Relaxed point defects in BN (F-43m)

Each is one defect in a periodic cell, named by the atoms that it adds and removes. Nearby atoms may have rearranged, and its site needn't be the most stable one. Unless it was free, the lattice is the bulk crystal's, which may come from another functional.

Cr in place of one B atom (B63CrN64, charge -1, atomic moments summing to 3.2 μB), loosely relaxed in r2SCAN:
128
Lattice="-7.2195 0 7.2195 0 7.2195 7.2195 -7.2195 7.2195 0" pbc="T T T"
Cr 0 0.001 0.002
N -2.707 2.706 2.707
N -4.513 4.512 2.706
N -6.316 6.317 2.717
N -8.122 8.121 2.719
B -3.61 3.609 3.611
B -5.416 5.416 3.614
B -7.219 7.218 3.612
B -3.61 7.223 3.611
B -9.023 9.022 3.615
N -4.513 2.706 4.513
N -6.315 4.512 4.516
N -2.706 4.512 4.513
N -8.123 6.316 4.514
N -4.511 6.316 4.516
N -9.928 8.122 4.516
N -6.316 8.123 4.514
N -8.123 9.925 4.515
B -5.416 3.609 5.42
B -7.22 5.414 5.416
B -3.604 5.418 5.419
B -9.027 7.217 5.417
B -5.412 7.22 5.416
B -10.834 9.02 5.42
B -7.218 9.024 5.417
B -9.022 10.828 5.419
N -6.319 2.71 6.318
N -8.122 4.513 6.315
N -4.51 4.514 6.317
N -9.928 6.316 6.316
N -6.316 6.317 6.318
N -2.7 6.32 6.322
N -11.739 8.117 6.32
N -8.123 8.12 6.318
N -4.512 8.122 6.317
N -9.928 9.924 6.318
N -6.316 9.925 6.315
N -8.12 11.727 6.319
B -7.22 3.608 7.222
B -9.026 5.414 7.219
B -5.413 5.414 7.222
B -10.837 7.218 7.221
B -7.22 7.218 7.221
B -3.602 7.221 7.221
B -9.026 9.023 7.223
B -5.412 9.024 7.22
B -10.83 10.828 7.227
B -7.217 10.83 7.222
B -12.617 9.05 7.253
B -9.04 12.607 7.253
N -8.122 2.715 8.119
N -9.927 4.514 8.122
N -6.315 4.513 8.122
N -11.732 6.318 8.117
N -8.123 6.317 8.121
N -4.511 6.316 8.121
N -9.929 8.122 8.122
N -6.317 8.12 8.12
N -2.706 8.119 8.118
N -11.709 9.949 8.126
N -8.123 9.925 8.122
N -4.512 9.924 8.122
N -9.95 11.707 8.125
N -6.316 11.723 8.12
N -13.403 8.278 8.294
N -8.255 13.38 8.294
B -9.023 3.61 9.021
B -10.832 5.417 9.022
B -7.219 5.414 9.026
B -9.026 7.22 9.025
B -5.412 7.218 9.025
B -10.826 9.027 9.032
B -7.22 9.024 9.025
B -3.606 9.021 9.021
B -12.632 10.834 9.034
B -9.026 10.824 9.033
B -5.416 10.827 9.022
B -10.832 12.631 9.031
B -12.617 7.242 9.052
B -14.421 9.05 9.054
B -7.238 12.607 9.053
B -9.041 14.415 9.053
N -8.124 4.514 9.923
N -9.927 6.316 9.923
N -6.315 6.315 9.924
N -8.123 8.123 9.924
N -4.511 8.121 9.923
N -9.929 9.928 9.924
N -6.316 9.924 9.924
N -11.73 11.731 9.924
N -11.705 8.122 9.953
N -13.538 9.956 9.956
N -8.12 11.701 9.956
N -9.953 13.535 9.953
B -9.023 5.417 10.829
B -7.219 7.218 10.829
B -12.63 9.029 10.835
B -9.029 9.032 10.822
B -5.415 9.021 10.828
B -14.436 10.828 10.829
B -10.83 10.829 10.83
B -7.223 10.83 10.83
B -12.629 12.625 10.823
B -9.027 12.628 10.835
B -10.828 14.434 10.831
N -8.122 6.318 11.722
N -9.955 8.127 11.701
N -6.317 8.121 11.72
N -11.73 9.927 11.729
N -8.123 9.958 11.698
N -13.535 11.698 11.698
N -9.927 11.731 11.728
N -11.704 13.532 11.701
B -9.045 7.252 12.601
B -10.834 9.03 12.631
B -7.248 9.053 12.6
B -12.628 10.823 12.629
B -9.029 10.835 12.628
B -14.411 12.603 12.6
B -10.825 12.627 12.63
B -12.614 14.405 12.6
N -8.28 8.301 13.354
N -13.379 13.357 13.353
N -9.954 9.956 13.531
N -11.702 11.701 13.533
B -9.04 9.047 14.409
B -10.828 10.828 14.433
B -12.619 12.61 14.408

Cr in place of one B atom (B63CrN64, charge -3, atomic moments summing to 3.3 μB), relaxed in r2SCAN:
128
Lattice="-7.2195 0 7.2195 0 7.2195 7.2195 -7.2195 7.2195 0" pbc="T T T"
Cr -7.219 7.217 0.007
N -2.706 2.705 2.704
N -4.514 4.513 2.704
N -6.32 6.32 2.714
N -8.119 8.118 2.715
B -3.609 3.61 3.612
B -5.421 5.421 3.612
B -7.219 7.218 3.611
B -9.017 9.017 3.612
N -4.512 2.707 4.511
N -6.316 4.512 4.51
N -2.706 4.512 4.512
N -8.124 6.314 4.513
N -4.512 6.317 4.511
N -9.926 8.122 4.511
N -6.316 8.123 4.513
N -8.122 9.925 4.511
B -5.421 3.608 5.418
B -7.221 5.412 5.409
B -3.608 5.42 5.418
B -9.028 7.217 5.409
B -5.412 7.22 5.409
B -10.831 9.017 5.418
B -7.217 9.026 5.41
B -9.018 10.83 5.419
N -6.319 2.718 6.318
N -8.124 4.515 6.314
N -4.513 4.512 6.314
N -9.924 6.314 6.315
N -6.317 6.317 6.316
N -2.715 6.319 6.317
N -11.723 8.119 6.318
N -8.122 8.121 6.316
N -4.514 8.123 6.315
N -9.926 9.925 6.314
N -6.315 9.924 6.315
N -8.12 11.721 6.317
B -7.221 3.607 7.224
B -9.027 5.411 7.223
B -5.411 5.411 7.225
B -10.832 7.218 7.224
B -7.219 7.219 7.223
B -3.607 7.219 7.224
B -9.028 9.028 7.225
B -5.412 9.026 7.223
B -10.829 10.828 7.233
B -7.219 10.831 7.224
B -12.621 9.039 7.254
B -9.038 12.618 7.254
N -8.118 2.717 8.118
N -9.928 4.512 8.12
N -6.315 4.514 8.122
N -11.723 6.32 8.117
N -8.12 6.318 8.12
N -4.514 6.314 8.123
N -9.924 8.123 8.122
N -6.318 8.12 8.121
N -2.716 8.118 8.117
N -8.124 9.924 8.123
N -4.512 9.925 8.12
N -11.701 9.956 8.122
N -9.958 11.702 8.122
N -6.321 11.72 8.117
N -13.362 8.301 8.291
N -8.297 13.357 8.291
B -9.018 3.609 9.015
B -10.83 5.421 9.016
B -7.219 5.411 9.025
B -12.629 7.247 9.028
B -9.028 7.219 9.025
B -5.411 7.218 9.026
B -14.411 9.032 9.029
B -10.826 9.03 9.029
B -7.22 9.027 9.025
B -3.609 9.017 9.015
B -12.628 10.83 9.029
B -9.031 10.828 9.03
B -5.422 10.829 9.015
B -10.831 12.627 9.03
B -7.246 12.626 9.027
B -9.031 14.409 9.029
N -8.122 4.512 9.925
N -9.926 6.317 9.926
N -6.316 6.314 9.923
N -8.123 8.123 9.924
N -4.512 8.122 9.925
N -9.927 9.927 9.927
N -6.316 9.925 9.925
N -11.732 11.73 9.927
N -11.703 8.123 9.955
N -13.535 9.955 9.957
N -8.122 11.702 9.957
N -9.956 13.535 9.955
B -9.019 5.419 10.835
B -10.831 7.231 10.833
B -7.219 7.219 10.837
B -12.628 9.03 10.835
B -9.03 9.03 10.833
B -5.421 9.018 10.835
B -14.427 10.827 10.833
B -10.828 10.829 10.836
B -7.23 10.83 10.834
B -12.629 12.627 10.833
B -9.03 12.626 10.834
B -10.828 14.427 10.833
N -8.12 6.318 11.721
N -9.955 8.122 11.702
N -6.319 8.12 11.722
N -11.73 9.927 11.73
N -8.122 9.955 11.701
N -13.536 11.702 11.701
N -9.927 11.73 11.732
N -11.703 13.535 11.703
B -9.033 7.251 12.623
B -10.83 9.031 12.627
B -7.25 9.036 12.623
B -12.627 10.828 12.627
B -9.031 10.829 12.628
B -14.407 12.622 12.622
B -10.828 12.626 12.628
B -12.625 14.407 12.623
N -8.29 8.295 13.365
N -13.368 13.362 13.363
N -9.957 9.955 13.536
N -11.702 11.701 13.536
B -9.025 9.028 14.416
B -10.829 10.828 14.429
B -12.634 12.631 14.417

Cr in place of one B atom (B63CrN64, charge -2, atomic moments summing to 3.7 μB), relaxed in r2SCAN:
128
Lattice="-7.2195 0 7.2195 0 7.2195 7.2195 -7.2195 7.2195 0" pbc="T T T"
N -2.706 2.705 2.704
N -4.513 4.513 2.705
N -6.32 6.319 2.714
N -8.119 8.118 2.714
B -3.609 3.609 3.61
B -5.42 5.42 3.608
B -7.219 7.219 3.606
B -9.018 9.018 3.608
N -4.513 2.706 4.511
N -6.316 4.512 4.511
N -2.706 4.513 4.511
N -8.123 6.315 4.514
N -4.512 6.315 4.512
N -9.926 8.122 4.511
N -6.316 8.123 4.515
N -8.123 9.926 4.511
B -5.421 3.607 5.421
B -7.22 5.411 5.413
B -3.607 5.419 5.422
B -9.026 7.218 5.413
B -5.412 7.219 5.413
B -10.831 9.018 5.421
B -7.219 9.027 5.413
B -9.019 10.831 5.422
N -6.319 2.715 6.318
N -8.123 4.514 6.314
N -4.513 4.511 6.315
N -9.924 6.315 6.315
N -6.317 6.317 6.316
N -2.715 6.319 6.318
N -11.723 8.119 6.318
N -8.121 8.121 6.317
N -4.514 8.123 6.314
N -9.927 9.926 6.315
N -6.316 9.923 6.315
N -8.119 11.723 6.318
B -7.219 3.605 7.22
B -9.027 5.411 7.22
B -5.411 5.411 7.221
B -10.833 7.219 7.22
B -7.219 7.219 7.22
B -3.606 7.218 7.221
Cr 0 7.219 7.219
B -9.027 9.027 7.221
B -5.412 9.026 7.219
B -10.829 10.829 7.23
B -7.22 10.833 7.22
B -12.622 9.036 7.252
B -9.037 12.621 7.251
N -8.118 2.714 8.118
N -9.927 4.512 8.122
N -6.315 4.514 8.122
N -11.724 6.32 8.118
N -8.121 6.317 8.12
N -4.515 6.315 8.123
N -9.924 8.123 8.122
N -6.318 8.121 8.12
N -2.715 8.118 8.117
N -8.123 9.923 8.123
N -4.512 9.926 8.121
N -11.702 9.956 8.122
N -9.956 11.702 8.123
N -6.321 11.723 8.117
N -13.364 8.294 8.294
N -8.294 13.363 8.293
B -9.018 3.607 9.019
B -10.831 5.42 9.019
B -7.218 5.411 9.028
B -9.027 7.22 9.028
B -5.412 7.218 9.028
B -12.623 7.25 9.038
B -14.407 9.034 9.037
B -10.827 9.03 9.031
B -7.22 9.026 9.029
B -3.607 9.017 9.019
B -12.628 10.831 9.031
B -9.03 10.827 9.032
B -5.421 10.831 9.019
B -10.831 12.628 9.032
B -7.251 12.623 9.036
B -9.036 14.406 9.037
N -8.122 4.511 9.925
N -9.927 6.315 9.925
N -6.316 6.315 9.923
N -8.124 8.123 9.923
N -4.512 8.122 9.925
N -9.927 9.927 9.927
N -6.316 9.927 9.925
N -11.731 11.73 9.927
N -11.702 8.123 9.955
N -13.535 9.956 9.956
N -8.123 11.701 9.956
N -9.957 13.535 9.956
B -9.018 5.42 10.832
B -10.83 7.229 10.83
B -7.219 7.219 10.834
B -12.629 9.029 10.832
B -9.03 9.03 10.829
B -5.421 9.017 10.832
B -14.428 10.828 10.83
B -10.829 10.829 10.831
B -7.23 10.829 10.83
B -12.628 12.628 10.828
B -9.03 12.627 10.832
B -10.829 14.428 10.831
N -8.119 6.319 11.722
N -9.956 8.122 11.701
N -6.319 8.119 11.723
N -11.731 9.927 11.73
N -8.122 9.955 11.701
N -13.536 11.702 11.701
N -9.927 11.731 11.731
N -11.702 13.535 11.701
B -9.036 7.251 12.623
B -10.831 9.03 12.629
B -7.252 9.035 12.624
B -12.628 10.827 12.63
B -9.03 10.83 12.63
B -14.407 12.622 12.623
B -10.828 12.628 12.63
B -12.622 14.406 12.624
N -8.294 8.294 13.364
N -13.364 13.363 13.364
N -9.957 9.956 13.535
N -11.702 11.701 13.535
B -9.034 9.034 14.408
B -10.829 10.829 14.428
B -12.624 12.624 14.408

Cr in place of one B atom (B63CrN64, atomic moments summing to 2.6 μB), loosely relaxed in r2SCAN:
128
Lattice="-7.2195 0 7.2195 0 7.2195 7.2195 -7.2195 7.2195 0" pbc="T T T"
B -3.609 3.609 0
B -3.615 1.805 1.81
B -5.415 3.604 1.81
B -1.805 3.614 1.81
B -3.605 5.414 1.81
N -2.708 2.708 2.71
N -4.511 4.511 2.709
N -6.318 6.317 2.704
N -8.121 8.12 2.705
B -5.416 1.803 3.617
B -7.222 3.613 3.609
B -3.61 3.609 3.614
B -9.026 5.413 3.615
B -5.415 5.414 3.611
B -1.804 5.416 3.617
B -10.826 7.217 3.609
B -7.219 7.219 3.608
B -3.613 7.221 3.61
B -9.024 9.024 3.611
B -5.413 9.025 3.615
B -7.217 10.825 3.609
N -4.513 2.706 4.516
N -6.316 4.513 4.512
N -2.706 4.512 4.516
N -8.121 6.317 4.511
N -4.514 6.315 4.512
N -9.925 8.122 4.512
N -6.318 8.121 4.511
N -8.122 9.924 4.512
B -9.032 3.622 5.413
B -5.416 3.612 5.417
B -10.817 5.405 5.413
B -7.22 5.416 5.416
B -3.612 5.416 5.416
B -9.024 7.219 5.416
B -5.415 7.219 5.415
B -10.827 9.022 5.416
B -7.219 9.023 5.416
B -3.622 9.032 5.413
B -9.023 10.825 5.416
B -5.406 10.817 5.412
N -6.321 2.71 6.319
N -8.123 4.515 6.317
N -4.513 4.514 6.316
N -9.924 6.315 6.317
N -6.317 6.318 6.317
N -2.71 6.321 6.319
N -11.729 8.117 6.319
N -8.121 8.12 6.317
N -4.515 8.122 6.317
N -9.925 9.924 6.316
N -6.316 9.924 6.316
N -8.118 11.727 6.319
B -7.223 3.614 7.224
B -3.61 3.609 7.22
B -9.024 5.414 7.224
B -5.416 5.416 7.221
B -10.826 7.215 7.223
B -7.22 7.219 7.222
B -3.613 7.223 7.224
B -9.023 9.022 7.221
B -5.415 9.024 7.224
B -12.605 9.054 7.236
B -7.215 10.824 7.224
B -9.052 12.603 7.236
N -8.125 2.716 8.123
N -9.925 4.513 8.127
N -6.317 4.514 8.123
N -11.724 6.313 8.123
N -8.121 6.317 8.123
N -4.514 6.317 8.123
N -9.925 8.121 8.123
N -6.318 8.12 8.123
N -2.715 8.124 8.123
N -11.712 9.946 8.122
N -8.121 9.924 8.123
N -4.514 9.925 8.127
N -9.946 11.712 8.121
N -6.313 11.722 8.123
N -13.422 8.24 8.238
N -8.237 13.418 8.239
B -5.413 3.616 9.028
B -7.22 5.416 9.028
B -3.616 5.412 9.027
B -9.023 7.219 9.028
B -5.416 7.22 9.028
B -10.823 9.026 9.028
B -7.219 9.022 9.028
B -14.427 9.054 9.05
B -9.026 10.822 9.028
B -7.232 12.603 9.05
B -12.605 7.231 9.05
B -9.053 14.427 9.05
N -8.122 4.515 9.931
N -9.924 6.317 9.931
N -6.316 6.316 9.929
N -11.712 8.123 9.944
N -8.122 8.121 9.929
N -4.515 8.121 9.931
N -13.535 9.945 9.943
N -9.928 9.928 9.923
N -6.317 9.922 9.931
N -11.73 11.73 9.922
N -8.123 11.712 9.943
N -9.946 13.534 9.943
B -7.219 7.219 10.835
B -9.03 9.03 10.82
B -10.83 10.829 10.828
B -12.628 12.626 10.821
N -8.116 6.322 11.743
N -9.953 8.129 11.705
N -6.323 8.116 11.743
N -11.732 9.925 11.726
N -8.128 9.954 11.704
N -13.531 11.703 11.704
N -9.926 11.732 11.726
N -11.704 13.529 11.705
B -9.069 7.249 12.606
B -7.25 9.07 12.606
B -14.408 12.587 12.606
B -12.589 14.408 12.605
N -8.303 8.307 13.405
N -13.355 13.351 13.405
N -9.962 9.961 13.533
N -11.696 11.695 13.534
Cr -7.219 7.219 14.357
B -9.073 9.074 14.427
B -12.585 12.583 14.427
